Relaxed structures: R-3m SnSb2Te4(0001) on P63mc CdS(11-20)

6 cells of SnSb2Te4(0001) on 2 of CdS(11-20), with [10-10] along [1-100]; the film is strained by +4.0% and −4.2% in the plane and +0.4% along its normal. The learned potential PET-MAD placed the film on the substrate, for up to three pairs of terminations. DFT then relaxed up to 6 Å on each side of the interface, with the rest of the substrate held and the rest of the film rigid, and the same atoms of each slab alone.

The interface (36 Cd, 36 S, 24 Sb, 12 Sn and 48 Te atoms), relaxed in r2SCAN+rVV10:
156
Lattice="0 7.1867 0 -13.5215 0 0 0 0 60.48" pbc="T T F"
S -12.779 2.268 7.742
S -6.018 2.268 7.742
S -9.399 4.918 7.747
S -2.638 4.918 7.747
Cd -10.474 2.802 8.361
Cd -3.713 2.802 8.361
Cd -7.093 4.382 8.361
Cd -0.332 4.382 8.361
Cd -6.769 1.165 9.864
Cd -0.008 1.165 9.864
Cd -10.15 6.02 9.867
Cd -3.39 6.02 9.867
S -9.335 1.238 9.964
S -2.574 1.238 9.964
S -12.716 5.948 9.964
S -5.955 5.948 9.964
S -12.713 2.373 11.985
S -5.952 2.373 11.985
S -9.332 4.813 11.987
S -2.571 4.813 11.987
Cd -10.165 2.417 12.057
Cd -3.404 2.417 12.057
Cd -6.784 4.767 12.057
Cd -0.023 4.767 12.057
Cd -13.519 1.198 14.083
S -9.299 1.198 14.083
Cd -6.758 1.198 14.083
S -2.538 1.198 14.083
S -12.679 5.989 14.083
Cd -10.138 5.989 14.083
S -5.918 5.989 14.083
Cd -3.378 5.989 14.083
S -12.679 2.396 16.157
Cd -10.138 2.396 16.157
S -5.918 2.396 16.157
Cd -3.378 2.396 16.157
Cd -13.519 4.791 16.157
S -9.299 4.791 16.157
Cd -6.758 4.791 16.157
S -2.538 4.791 16.157
Cd -13.519 1.198 18.232
S -9.299 1.198 18.232
Cd -6.758 1.198 18.232
S -2.538 1.198 18.232
S -12.679 5.989 18.232
Cd -10.138 5.989 18.232
S -5.918 5.989 18.232
Cd -3.378 5.989 18.232
S -12.692 2.37 20.315
Cd -10.144 2.392 20.291
S -5.949 2.371 20.321
Cd -3.407 2.438 20.26
S -9.326 4.797 20.315
Cd -6.783 4.771 20.271
S -2.554 4.829 20.317
Cd -0.008 4.765 20.271
Cd -0.049 1.143 22.385
S -9.311 1.208 22.384
Cd -6.741 1.152 22.434
S -2.591 1.298 22.37
S -5.964 5.923 22.382
S -12.69 5.951 22.354
Cd -10.132 5.991 22.435
Cd -3.411 6.084 22.378
Cd -10.484 2.706 24.033
Cd -0.289 4.439 24.021
Cd -3.605 2.852 24.101
Cd -7.05 4.365 24.055
S -12.844 2.232 24.519
S -5.937 2.228 24.548
S -9.404 4.853 24.547
S -2.606 5.068 24.512
Te -5.045 7.044 27.507
Te -9.532 7.117 27.524
Te -0.493 7.06 27.504
Te -2.791 3.403 27.565
Te -11.72 3.537 27.59
Te -7.331 3.525 27.589
Sb -11.781 1.031 29.177
Sb -7.275 1.01 29.184
Sb -2.776 1.001 29.198
Sb -9.527 4.644 29.233
Sb -5.034 4.621 29.21
Sb -0.497 4.645 29.23
Te -9.532 2.126 31.171
Te -5.013 2.108 31.17
Te -0.53 2.113 31.167
Te -11.825 5.728 31.183
Te -7.248 5.729 31.195
Te -2.766 5.688 31.189
Sn -11.785 3.209 33.082
Sn -7.278 3.209 33.082
Sn -2.771 3.209 33.082
Sn -9.531 6.802 33.082
Sn -5.024 6.802 33.082
Sn -0.517 6.802 33.082
Te -11.786 0.79 34.967
Te -7.278 0.79 34.967
Te -2.771 0.79 34.967
Te -9.532 4.383 34.967
Te -5.025 4.383 34.967
Te -0.518 4.383 34.967
Sb -9.533 1.963 36.952
Sb -5.025 1.963 36.952
Sb -0.518 1.963 36.952
Sb -11.786 5.556 36.952
Sb -7.279 5.556 36.952
Sb -2.772 5.556 36.952
Te -11.787 3.113 38.608
Te -7.279 3.113 38.608
Te -2.772 3.113 38.608
Te -9.533 6.706 38.608
Te -5.026 6.706 38.608
Te -0.519 6.706 38.608
Te -11.786 0.914 41.721
Te -7.279 0.914 41.721
Te -2.772 0.914 41.721
Te -9.532 4.507 41.721
Te -5.025 4.507 41.721
Te -0.518 4.507 41.721
Sb -9.533 2.061 43.376
Sb -5.026 2.061 43.376
Sb -0.519 2.061 43.376
Sb -11.787 5.654 43.376
Sb -7.279 5.654 43.376
Sb -2.772 5.654 43.376
Te -11.786 3.235 45.36
Te -7.279 3.235 45.36
Te -2.771 3.235 45.36
Te -9.532 6.828 45.36
Te -5.025 6.828 45.36
Te -0.518 6.828 45.36
Sn -11.785 0.813 47.247
Sn -7.278 0.813 47.247
Sn -2.771 0.813 47.247
Sn -9.531 4.407 47.247
Sn -5.024 4.407 47.247
Sn -0.517 4.407 47.247
Te -9.534 1.902 49.119
Te -5.027 1.902 49.119
Te -0.52 1.902 49.119
Te -11.788 5.495 49.119
Te -7.281 5.495 49.119
Te -2.773 5.495 49.119
Sb -11.782 3.017 51.106
Sb -7.275 3.017 51.106
Sb -2.768 3.017 51.106
Sb -9.528 6.61 51.106
Sb -5.021 6.61 51.106
Sb -0.514 6.61 51.106
Te -11.787 0.549 52.766
Te -7.28 0.549 52.766
Te -2.773 0.549 52.766
Te -9.533 4.143 52.766
Te -5.026 4.143 52.766
Te -0.519 4.143 52.766

The strained slab of R-3m SnSb2Te4(0001) alone (24 Sb, 12 Sn and 48 Te atoms), relaxed in r2SCAN+rVV10:
84
Lattice="0 7.1867 0 -13.5215 0 0 0 0 38.4" pbc="T T F"
Te -11.786 3.493 6.593
Te -7.279 3.492 6.593
Te -2.773 3.492 6.593
Te -9.533 7.086 6.593
Te -5.026 7.085 6.593
Te -0.519 7.086 6.593
Sb -11.785 1.033 8.246
Sb -7.278 1.032 8.245
Sb -2.771 1.033 8.246
Sb -9.532 4.626 8.246
Sb -5.025 4.626 8.245
Sb -0.518 4.626 8.245
Te -9.533 2.128 10.221
Te -5.026 2.128 10.221
Te -0.519 2.128 10.221
Te -11.786 5.722 10.221
Te -7.279 5.722 10.221
Te -2.772 5.722 10.221
Sn -11.785 3.22 12.116
Sn -7.278 3.22 12.116
Sn -2.771 3.22 12.116
Sn -9.531 6.813 12.116
Sn -5.024 6.813 12.116
Sn -0.517 6.813 12.116
Te -11.786 0.802 14.002
Te -7.278 0.802 14.002
Te -2.771 0.802 14.002
Te -9.532 4.395 14.002
Te -5.025 4.395 14.002
Te -0.518 4.395 14.002
Sb -9.533 1.974 15.987
Sb -5.025 1.974 15.987
Sb -0.518 1.974 15.987
Sb -11.786 5.568 15.987
Sb -7.279 5.568 15.987
Sb -2.772 5.568 15.987
Te -11.787 3.124 17.642
Te -7.279 3.124 17.642
Te -2.772 3.124 17.642
Te -9.533 6.717 17.642
Te -5.026 6.717 17.642
Te -0.519 6.717 17.642
Te -11.786 0.925 20.755
Te -7.279 0.925 20.755
Te -2.772 0.925 20.755
Te -9.532 4.519 20.755
Te -5.025 4.519 20.755
Te -0.518 4.519 20.755
Sb -9.533 2.072 22.411
Sb -5.026 2.072 22.411
Sb -0.519 2.072 22.411
Sb -11.787 5.666 22.411
Sb -7.279 5.666 22.411
Sb -2.772 5.666 22.411
Te -11.786 3.246 24.394
Te -7.279 3.246 24.394
Te -2.771 3.246 24.394
Te -9.532 6.839 24.394
Te -5.025 6.839 24.394
Te -0.518 6.839 24.394
Sn -11.785 0.825 26.281
Sn -7.278 0.825 26.281
Sn -2.771 0.825 26.281
Sn -9.531 4.418 26.281
Sn -5.024 4.418 26.281
Sn -0.517 4.418 26.281
Te -9.534 1.913 28.153
Te -5.027 1.913 28.153
Te -0.52 1.913 28.153
Te -11.788 5.507 28.153
Te -7.281 5.507 28.153
Te -2.773 5.507 28.153
Sb -11.782 3.028 30.14
Sb -7.275 3.028 30.14
Sb -2.768 3.028 30.14
Sb -9.528 6.621 30.14
Sb -5.021 6.621 30.14
Sb -0.514 6.621 30.14
Te -11.787 0.561 31.8
Te -7.28 0.561 31.8
Te -2.773 0.561 31.8
Te -9.533 4.154 31.8
Te -5.026 4.154 31.8
Te -0.519 4.154 31.8
